Relaxed crystal structures

CsPtF6 (R-3m), relaxed in r2SCAN:
{"group": "R-3m", "cell": {"a": 8.023, "c": 7.958}, "sites": [["Cs", "3a", 0, 0, 0], ["Pt", "3b", 0, 0, 0.5], ["F", "18h", 0.1108, 0.8892, 0.6394]]}

PdPtF6 (R-3), relaxed in r2SCAN:
{"group": "R-3", "cell": {"a": 5.036, "c": 14.301}, "sites": [["Pt", "3a", 0, 0, 0], ["Pd", "3b", 0, 0, 0.5], ["F", "18f", 0.3193, 0.0102, 0.0794]]}

AgPtF6 (P-1), relaxed in r2SCAN:
{"group": "P-1", "cell": {"a": 5.823, "b": 5.919, "c": 5.481, "alpha": 53.69, "beta": 52.13, "gamma": 50.91}, "sites": [["Pt", "1a", 0, 0, 0], ["Ag", "1h", 0.5, 0.5, 0.5], ["F", "2i", 0.7575, 0.0625, 0.4172], ["F", "2i", 0.3936, 0.7688, 0.0681], ["F", "2i", 0.0501, 0.3729, 0.8023]]}

PtF3 (R-3), relaxed in r2SCAN:
{"group": "R-3", "cell": {"a": 5.057, "c": 14.49}, "sites": [["Pt", "3a", 0, 0, 0], ["Pt", "3b", 0, 0, 0.5], ["F", "18f", 0.3197, 0.0101, 0.0792]]}

TlPtF6 (R-3), relaxed in r2SCAN:
{"group": "R-3", "cell": {"a": 7.243, "c": 6.965}, "sites": [["Tl", "3a", 0, 0, 0], ["Pt", "3b", 0, 0, 0.5], ["F", "18f", 0.1658, 0.9364, 0.6764]]}

PtAuF6 (P-1), relaxed in r2SCAN:
{"group": "P-1", "cell": {"a": 6.038, "b": 6.188, "c": 5.366, "alpha": 53.89, "beta": 50.51, "gamma": 48.88}, "sites": [["Pt", "1a", 0, 0, 0], ["Au", "1h", 0.5, 0.5, 0.5], ["F", "2i", 0.7402, 0.0652, 0.4411], ["F", "2i", 0.3949, 0.7575, 0.0666], ["F", "2i", 0.039, 0.3539, 0.8308]]}

CuPtF6 (I4/m), relaxed in r2SCAN:
{"group": "I4/m", "cell": {"a": 5.257, "c": 8.109}, "sites": [["Pt", "2a", 0, 0, 0], ["Cu", "2b", 0, 0, 0.5], ["F", "4e", 0, 0, 0.2397], ["F", "8h", 0.3253, 0.1783, 0]]}

PtF6 (R-3), relaxed in r2SCAN:
{"group": "R-3", "cell": {"a": 4.912, "c": 13.622}, "sites": [["Pt", "3a", 0, 0, 0], ["F", "18f", 0.0046, 0.3126, 0.0785]]}

PtSbF8 (P-1), relaxed in r2SCAN:
{"group": "P-1", "cell": {"a": 6.91, "b": 4.922, "c": 5.7, "alpha": 87.1, "beta": 127.27, "gamma": 105.09}, "sites": [["Sb", "1a", 0, 0, 0], ["Pt", "1e", 0.5, 0.5, 0], ["F", "2i", 0.1551, 0.2282, 0.8221], ["F", "2i", 0.2044, 0.7611, 0.1151], ["F", "2i", 0.2475, 0.2307, 0.366], ["F", "2i", 0.651, 0.2482, 0.2641]]}

PtAuF6 (C2/m), relaxed in r2SCAN:
{"group": "C2/m", "cell": {"a": 8.928, "b": 6.474, "c": 5.017, "beta": 123.43}, "sites": [["Pt", "2a", 0, 0, 0], ["Au", "2b", 0, 0.5, 0], ["F", "4i", 0.2447, 0, 1.1093], ["F", "8j", 0.06, 0.2309, 0.2942]]}

PtTiF6 (R-3), relaxed in r2SCAN:
{"group": "R-3", "cell": {"a": 5.152, "c": 14.282}, "sites": [["Ti", "3a", 0, 0, 0], ["Pt", "3b", 0, 0, 0.5], ["F", "18f", 0.2917, -0.0105, 0.0761]]}

PtGeF6 (R-3), relaxed in r2SCAN:
{"group": "R-3", "cell": {"a": 5.037, "c": 13.88}, "sites": [["Ge", "3a", 0, 0, 0], ["Pt", "3b", 0, 0, 0.5], ["F", "18f", 0.2982, 0.0105, 0.0748]]}

AgPtF6 (P-1), relaxed in HSE06:
{"group": "P-1", "cell": {"a": 5.805, "b": 5.901, "c": 5.499, "alpha": 56.06, "beta": 54.93, "gamma": 51.94}, "sites": [["Pt", "1a", 0, 0, 0], ["Ag", "1h", 0.5, 0.5, 0.5], ["F", "2i", 0.7607, 0.0891, 0.3898], ["F", "2i", 0.379, 0.7635, 0.0914], ["F", "2i", 0.0695, 0.3537, 0.7979]]}
